Relaxed structures: Fm-3m NiO(100) on R-3m Cs2O(10-14)

4 cells of NiO(100) on 2 of Cs2O(10-14), with [010] along [20-2-1]; the film is strained by +0.1% and −3.4% in the plane and +1.1% along its normal. The learned potential PET-MAD placed the film on the substrate, for up to three pairs of terminations. DFT then relaxed up to 6 Å on each side of the interface, with the rest of the substrate held and the rest of the film rigid, and the same atoms of each slab alone.

The interface (28 Cs, 72 Ni and 86 O atoms), relaxed in r2SCAN+rVV10:
186
Lattice="0 8.0178 0 -8.3093 0 0 0 0 51.2" pbc="T T F"
Cs -6.251 0.737 6.829
Cs -2.096 0.737 6.829
Cs -6.241 4.386 7.136
Cs -2.086 4.386 7.136
O -4.178 2.345 7.504
O -0.023 2.345 7.504
O -6.236 5.192 9.853
O -2.081 5.192 9.853
Cs -4.16 7.126 9.926
Cs -0.005 7.126 9.926
Cs -8.308 3.229 10.087
Cs -4.153 3.229 10.087
Cs -6.232 5.491 12.746
Cs -2.077 5.491 12.746
O -4.155 7.424 12.799
O 0 7.424 12.799
Cs -6.232 1.339 12.852
Cs -2.077 1.339 12.852
Cs -4.155 7.644 15.629
Cs 0 7.644 15.629
O -6.232 1.559 15.682
O -2.077 1.559 15.682
Cs -4.155 3.492 15.735
Cs 0 3.492 15.735
Cs -6.232 1.779 18.512
Cs -2.077 1.779 18.512
O -4.155 3.712 18.565
O 0 3.712 18.565
Cs -6.232 5.645 18.618
Cs -2.077 5.645 18.618
Cs -8.298 4.052 21.416
Cs -4.142 4.052 21.416
O -6.211 6 21.427
O -2.057 6.002 21.427
Cs -8.284 7.812 21.786
Cs -4.13 7.812 21.785
Cs -6.203 5.973 24.54
Cs -2.05 5.973 24.54
Cs -6.2 1.748 24.606
Cs -2.045 1.748 24.606
O -8.277 7.953 24.823
O -4.122 7.955 24.823
Ni -8.273 7.955 26.847
Ni -4.118 7.955 26.848
O -6.198 7.966 27.305
O -2.043 7.966 27.305
O -8.27 1.963 27.36
O -4.115 1.963 27.36
Ni -8.266 3.955 27.434
O -6.193 3.95 27.381
Ni -4.112 3.955 27.434
O -2.038 3.95 27.381
O -8.271 5.936 27.356
O -4.117 5.936 27.356
Ni -6.186 1.933 27.533
Ni -2.031 1.933 27.533
Ni -6.188 5.987 27.508
Ni -2.034 5.987 27.508
Ni -8.274 1.914 29.476
O -6.2 1.944 29.524
Ni -4.12 1.914 29.477
O -2.045 1.944 29.524
O -8.277 3.945 29.486
O -4.122 3.945 29.486
Ni -6.196 3.95 29.505
Ni -2.041 3.95 29.505
O -6.198 5.949 29.511
O -2.044 5.949 29.511
Ni -8.272 5.983 29.465
Ni -4.117 5.983 29.465
O -8.272 7.958 29.548
Ni -6.194 7.957 29.451
O -4.118 7.958 29.548
Ni -2.04 7.957 29.451
O -8.279 1.95 31.596
Ni -6.201 1.934 31.604
O -4.124 1.95 31.596
Ni -2.047 1.934 31.604
Ni -8.278 3.945 31.592
O -6.201 3.944 31.594
Ni -4.124 3.945 31.592
O -2.047 3.944 31.594
O -8.278 5.938 31.591
O -4.123 5.938 31.591
Ni -6.2 5.954 31.6
Ni -2.045 5.954 31.6
Ni -8.277 7.952 31.587
O -6.2 7.952 31.594
Ni -4.123 7.952 31.587
O -2.045 7.952 31.594
Ni -8.283 1.933 33.691
O -6.206 1.933 33.691
Ni -4.129 1.933 33.691
O -2.051 1.933 33.691
O -8.283 3.938 33.691
Ni -6.206 3.938 33.691
O -4.129 3.938 33.691
Ni -2.051 3.938 33.691
Ni -8.283 5.942 33.691
O -6.206 5.942 33.691
Ni -4.129 5.942 33.691
O -2.051 5.942 33.691
O -8.283 7.947 33.691
Ni -6.206 7.947 33.691
O -4.129 7.947 33.691
Ni -2.051 7.947 33.691
O -8.287 1.93 35.788
Ni -6.21 1.93 35.788
O -4.132 1.93 35.788
Ni -2.055 1.93 35.788
Ni -8.287 3.934 35.788
O -6.21 3.934 35.788
Ni -4.132 3.934 35.788
O -2.055 3.934 35.788
O -8.287 5.939 35.788
Ni -6.21 5.939 35.788
O -4.132 5.939 35.788
Ni -2.055 5.939 35.788
Ni -8.287 7.943 35.788
O -6.21 7.943 35.788
Ni -4.132 7.943 35.788
O -2.055 7.943 35.788
Ni -8.291 1.927 37.886
O -6.213 1.927 37.886
Ni -4.136 1.927 37.886
O -2.059 1.927 37.886
O -8.291 3.931 37.886
Ni -6.213 3.931 37.886
O -4.136 3.931 37.886
Ni -2.059 3.931 37.886
Ni -8.291 5.935 37.886
O -6.213 5.935 37.886
Ni -4.136 5.935 37.886
O -2.059 5.935 37.886
O -8.291 7.94 37.886
Ni -6.213 7.94 37.886
O -4.136 7.94 37.886
Ni -2.059 7.94 37.886
O -8.291 1.926 39.996
Ni -6.214 1.925 40.016
O -4.136 1.926 39.996
Ni -2.059 1.925 40.016
Ni -8.291 3.93 40.016
O -6.214 3.93 39.996
Ni -4.136 3.93 40.016
O -2.059 3.93 39.996
O -8.291 5.935 39.996
Ni -6.213 5.934 40.016
O -4.137 5.935 39.996
Ni -2.059 5.934 40.016
Ni -8.291 7.939 40.016
O -6.214 7.939 39.996
Ni -4.136 7.939 40.016
O -2.059 7.939 39.996
Ni -8.292 1.925 42.139
O -6.215 1.925 42.119
Ni -4.137 1.925 42.139
O -2.06 1.925 42.118
O -8.292 3.929 42.119
Ni -6.215 3.929 42.139
O -4.138 3.929 42.118
Ni -2.06 3.929 42.139
Ni -8.292 5.934 42.139
O -6.215 5.934 42.118
Ni -4.137 5.934 42.139
O -2.06 5.933 42.119
O -8.292 7.938 42.118
Ni -6.215 7.938 42.139
O -4.137 7.938 42.119
Ni -2.06 7.938 42.139
O -8.292 1.924 44.269
Ni -6.214 1.924 44.258
O -4.137 1.924 44.268
Ni -2.06 1.924 44.258
Ni -8.292 3.928 44.258
O -6.215 3.928 44.268
Ni -4.137 3.928 44.258
O -2.06 3.928 44.269
O -8.292 5.933 44.268
Ni -6.214 5.933 44.258
O -4.137 5.933 44.269
Ni -2.06 5.933 44.258
Ni -8.292 7.937 44.258
O -6.215 7.937 44.269
Ni -4.137 7.937 44.258
O -2.06 7.937 44.268

The strained slab of Fm-3m NiO(100) alone (72 Ni and 72 O atoms), relaxed in r2SCAN+rVV10:
144
Lattice="0 8.0178 0 -8.3093 0 0 0 0 30.24" pbc="T T F"
O -8.27 1.952 6.72
Ni -6.19 1.954 6.734
O -4.115 1.952 6.72
Ni -2.035 1.954 6.734
Ni -8.268 3.958 6.734
O -6.192 3.956 6.72
Ni -4.113 3.958 6.734
O -2.038 3.956 6.72
O -8.27 5.961 6.72
Ni -6.19 5.963 6.734
O -4.115 5.961 6.72
Ni -2.035 5.963 6.734
Ni -8.267 7.967 6.734
O -6.192 7.965 6.72
Ni -4.113 7.967 6.734
O -2.038 7.965 6.72
Ni -8.274 1.944 8.795
O -6.198 1.943 8.81
Ni -4.119 1.944 8.795
O -2.043 1.943 8.81
O -8.275 3.947 8.81
Ni -6.197 3.948 8.795
O -4.12 3.947 8.81
Ni -2.042 3.948 8.795
Ni -8.274 5.953 8.795
O -6.198 5.952 8.81
Ni -4.119 5.953 8.795
O -2.043 5.952 8.81
O -8.275 7.956 8.81
Ni -6.197 7.957 8.795
O -4.12 7.956 8.81
Ni -2.042 7.957 8.795
O -8.273 1.944 10.916
Ni -6.196 1.944 10.911
O -4.118 1.944 10.916
Ni -2.041 1.944 10.911
Ni -8.273 3.949 10.911
O -6.196 3.949 10.916
Ni -4.119 3.949 10.911
O -2.041 3.949 10.916
O -8.273 5.953 10.916
Ni -6.196 5.953 10.911
O -4.118 5.953 10.916
Ni -2.041 5.953 10.911
Ni -8.273 7.958 10.911
O -6.196 7.958 10.916
Ni -4.119 7.958 10.911
O -2.041 7.958 10.916
Ni -8.273 1.947 13.024
O -6.196 1.947 13.024
Ni -4.118 1.947 13.024
O -2.041 1.947 13.024
O -8.273 3.951 13.024
Ni -6.196 3.951 13.024
O -4.118 3.951 13.024
Ni -2.041 3.951 13.024
Ni -8.273 5.956 13.024
O -6.196 5.956 13.024
Ni -4.118 5.956 13.024
O -2.041 5.956 13.024
O -8.273 7.96 13.024
Ni -6.196 7.96 13.024
O -4.118 7.96 13.024
Ni -2.041 7.96 13.024
O -8.277 1.943 15.121
Ni -6.199 1.943 15.121
O -4.122 1.943 15.121
Ni -2.045 1.943 15.121
Ni -8.277 3.948 15.121
O -6.199 3.948 15.121
Ni -4.122 3.948 15.121
O -2.045 3.948 15.121
O -8.277 5.952 15.121
Ni -6.199 5.952 15.121
O -4.122 5.952 15.121
Ni -2.045 5.952 15.121
Ni -8.277 7.957 15.121
O -6.199 7.957 15.121
Ni -4.122 7.957 15.121
O -2.045 7.957 15.121
Ni -8.28 1.94 17.219
O -6.203 1.94 17.219
Ni -4.126 1.94 17.219
O -2.048 1.94 17.219
O -8.28 3.944 17.219
Ni -6.203 3.944 17.219
O -4.126 3.944 17.219
Ni -2.048 3.944 17.219
Ni -8.28 5.949 17.219
O -6.203 5.949 17.219
Ni -4.126 5.949 17.219
O -2.048 5.949 17.219
O -8.28 7.953 17.219
Ni -6.203 7.953 17.219
O -4.126 7.953 17.219
Ni -2.048 7.953 17.219
O -8.281 1.939 19.329
Ni -6.203 1.939 19.349
O -4.126 1.939 19.329
Ni -2.049 1.939 19.349
Ni -8.281 3.943 19.349
O -6.203 3.943 19.329
Ni -4.126 3.943 19.349
O -2.049 3.943 19.329
O -8.281 5.948 19.329
Ni -6.203 5.948 19.349
O -4.126 5.948 19.329
Ni -2.049 5.947 19.349
Ni -8.28 7.952 19.349
O -6.204 7.952 19.329
Ni -4.126 7.952 19.349
O -2.049 7.952 19.329
Ni -8.281 1.938 21.472
O -6.204 1.938 21.452
Ni -4.127 1.938 21.472
O -2.05 1.938 21.451
O -8.282 3.942 21.452
Ni -6.204 3.942 21.472
O -4.127 3.942 21.451
Ni -2.05 3.942 21.472
Ni -8.282 5.947 21.472
O -6.205 5.947 21.451
Ni -4.127 5.947 21.472
O -2.05 5.947 21.452
O -8.282 7.951 21.451
Ni -6.204 7.951 21.472
O -4.127 7.951 21.452
Ni -2.05 7.951 21.472
O -8.282 1.937 23.602
Ni -6.204 1.937 23.592
O -4.127 1.937 23.601
Ni -2.049 1.937 23.591
Ni -8.281 3.941 23.592
O -6.204 3.942 23.601
Ni -4.127 3.941 23.591
O -2.05 3.942 23.602
O -8.281 5.946 23.601
Ni -6.204 5.946 23.591
O -4.127 5.946 23.602
Ni -2.049 5.946 23.592
Ni -8.281 7.95 23.591
O -6.204 7.95 23.602
Ni -4.127 7.95 23.592
O -2.05 7.95 23.601
